Relaxed surfaces of Co9Ga8Sn2 (P4/mmm)

Miller indices refer to the conventional cell with roughly a = 2.9 Å, c = 28.3 Å. A slab's termination, or an adsorbate's site, needn't be the most stable one. Unless it was free, the lattice is the bulk crystal's, which may come from another functional.

A (001) slab (18 Co, 16 Ga and 4 Sn atoms, net moment 2 μB), relaxed in r2SCAN:
38
Lattice="4.1483 0 0 0 4.1483 0 0 0 39.6402" pbc="T T F"
Sn 0.001 2.068 6.752
Sn 2.075 4.142 7.108
Co 2.075 2.068 8.788
Co 0.001 4.142 8.788
Ga 0.001 2.068 10.081
Ga 2.075 4.142 10.129
Co 2.075 2.068 11.529
Co 0.001 4.142 11.529
Ga 0.001 2.068 12.887
Ga 2.075 4.142 12.899
Co 2.075 2.068 14.283
Co 0.001 4.142 14.283
Ga 0.001 2.068 15.656
Ga 2.075 4.142 15.658
Co 2.075 2.068 17.04
Co 0.001 4.142 17.04
Ga 0.001 2.068 18.42
Ga 2.075 4.142 18.421
Co 2.075 2.068 19.801
Co 0.001 4.142 19.801
Ga 0.001 2.068 21.182
Ga 2.075 4.142 21.182
Co 2.075 2.068 22.563
Co 0.001 4.142 22.563
Ga 0.001 2.068 23.944
Ga 2.075 4.142 23.946
Co 2.075 2.068 25.32
Co 0.001 4.142 25.32
Ga 0.001 2.068 26.704
Ga 2.075 4.142 26.715
Co 2.075 2.068 28.074
Co 0.001 4.142 28.074
Ga 0.001 2.068 29.474
Ga 2.075 4.142 29.522
Co 2.075 2.068 30.814
Co 0.001 4.142 30.814
Sn 0.001 2.068 32.495
Sn 2.075 4.142 32.851
